Relaxed structures: Fm-3m SrO(100) on Fm-3m Rb2TeCl6(100)

4 cells of SrO(100) on 1 of Rb2TeCl6(100), with [01-1] along [011]; the film is strained by −1.5% and −1.5% in the plane and +1.0% along its normal. The learned potential PET-MAD placed the film on the substrate, for up to three pairs of terminations. DFT then relaxed up to 6 Å on each side of the interface, with the rest of the substrate held and the rest of the film rigid, and the same atoms of each slab alone.

The interface (24 Cl, 28 O, 8 Rb, 28 Sr and 4 Te atoms), relaxed in r2SCAN+rVV10:
92
Lattice="7.1728 0 0 0 7.1728 0 0 0 51.84" pbc="T T F"
Cl 3.582 3.591 6.579
Rb 3.583 0.004 7.178
Te 3.588 3.587 9.175
Cl 1.797 1.772 9.275
Cl 5.373 1.769 9.275
Cl 1.802 5.398 9.279
Cl 5.374 5.399 9.276
Cl 3.589 3.584 11.712
Rb 0.004 3.582 11.758
Cl 0 7.171 11.797
Rb 3.587 7.17 11.845
Te 0 0 14.349
Cl 1.796 1.796 14.349
Cl 5.376 1.796 14.349
Cl 1.796 5.376 14.349
Cl 5.376 5.376 14.349
Cl 0 0 16.889
Rb 3.586 0 16.884
Rb 0 3.586 16.884
Cl 3.586 3.586 16.88
Cl 1.79 1.79 19.421
Cl 5.383 1.79 19.421
Te 3.586 3.586 19.421
Cl 1.79 5.383 19.421
Cl 5.383 5.383 19.421
Rb 0.001 3.582 21.924
Cl 3.584 3.584 21.969
Cl 0.007 7.171 21.97
Rb 3.586 7.171 21.998
Cl 1.8 1.798 24.515
Cl 5.372 1.798 24.501
Cl 1.798 5.359 24.509
Cl 5.372 5.361 24.496
Te 0 7.166 24.526
Rb 7.161 3.578 26.565
Cl 7.163 7.161 27.149
O 7.156 3.562 29.583
Sr 1.786 1.739 29.694
Sr 5.353 1.739 29.695
Sr 1.787 5.383 29.698
Sr 5.352 5.383 29.698
O 3.57 3.561 29.774
O 3.57 7.148 29.809
O 7.156 7.147 29.942
Sr 7.156 3.561 32.247
O 1.775 1.781 32.254
O 5.364 1.781 32.254
Sr 3.57 3.561 32.272
O 1.775 5.341 32.254
O 5.364 5.341 32.254
Sr 3.57 7.148 32.287
Sr 7.156 7.148 32.323
Sr 1.776 1.768 34.871
Sr 5.363 1.768 34.871
O 3.57 3.561 34.871
O 7.156 3.561 34.871
Sr 1.776 5.354 34.871
Sr 5.363 5.354 34.871
O 3.57 7.147 34.871
O 7.156 7.147 34.871
O 1.776 1.768 37.472
O 5.363 1.768 37.472
Sr 3.57 3.561 37.472
Sr 7.156 3.561 37.472
O 1.776 5.354 37.472
O 5.363 5.354 37.472
Sr 3.57 7.147 37.472
Sr 7.156 7.147 37.472
Sr 1.776 1.768 40.072
Sr 5.363 1.768 40.072
O 3.57 3.561 40.072
O 7.156 3.561 40.072
Sr 1.776 5.354 40.072
Sr 5.363 5.354 40.072
O 3.57 7.147 40.072
O 7.156 7.147 40.072
O 1.776 1.77 42.668
O 5.362 1.77 42.668
Sr 3.57 3.562 42.673
Sr 7.156 3.562 42.673
O 1.776 5.356 42.668
O 5.362 5.356 42.668
Sr 3.57 7.149 42.673
Sr 7.156 7.149 42.673
Sr 1.776 1.768 45.249
Sr 5.363 1.768 45.249
O 3.569 3.558 45.17
O 7.155 3.558 45.17
Sr 1.776 5.354 45.249
Sr 5.363 5.354 45.249
O 3.569 7.144 45.17
O 7.155 7.144 45.17

The strained slab of Fm-3m SrO(100) alone (28 O and 28 Sr atoms), relaxed in r2SCAN+rVV10:
56
Lattice="7.1728 0 0 0 7.1728 0 0 0 28.8" pbc="T T F"
Sr 1.778 1.766 6.642
Sr 5.364 1.766 6.642
Sr 1.778 5.352 6.642
Sr 5.364 5.352 6.642
O 3.571 3.558 6.705
O 7.157 3.558 6.705
O 3.571 7.145 6.705
O 7.157 7.145 6.705
O 1.778 1.766 9.184
O 5.364 1.766 9.184
Sr 3.571 3.559 9.21
Sr 7.157 3.559 9.21
O 1.778 5.353 9.184
O 5.364 5.353 9.184
Sr 3.571 7.146 9.21
Sr 7.157 7.146 9.21
Sr 1.778 1.766 11.799
Sr 5.365 1.766 11.799
O 3.571 3.56 11.799
O 7.158 3.56 11.799
Sr 1.778 5.353 11.799
Sr 5.365 5.353 11.799
O 3.571 7.146 11.799
O 7.158 7.146 11.799
O 1.778 1.766 14.4
O 5.365 1.766 14.4
Sr 3.571 3.56 14.4
Sr 7.158 3.56 14.4
O 1.778 5.353 14.4
O 5.365 5.353 14.4
Sr 3.571 7.146 14.4
Sr 7.158 7.146 14.4
Sr 1.778 1.766 17.001
Sr 5.365 1.766 17.001
O 3.571 3.56 17.001
O 7.158 3.56 17.001
Sr 1.778 5.353 17.001
Sr 5.365 5.353 17.001
O 3.571 7.146 17.001
O 7.158 7.146 17.001
O 1.778 1.768 19.596
O 5.364 1.768 19.596
Sr 3.572 3.561 19.601
Sr 7.158 3.561 19.601
O 1.778 5.354 19.596
O 5.364 5.354 19.596
Sr 3.572 7.147 19.601
Sr 7.158 7.147 19.601
O 3.571 3.556 22.098
O 7.157 3.556 22.098
O 3.571 7.143 22.098
O 7.157 7.143 22.098
Sr 1.778 1.766 22.177
Sr 5.365 1.766 22.177
Sr 1.778 5.353 22.177
Sr 5.365 5.353 22.177
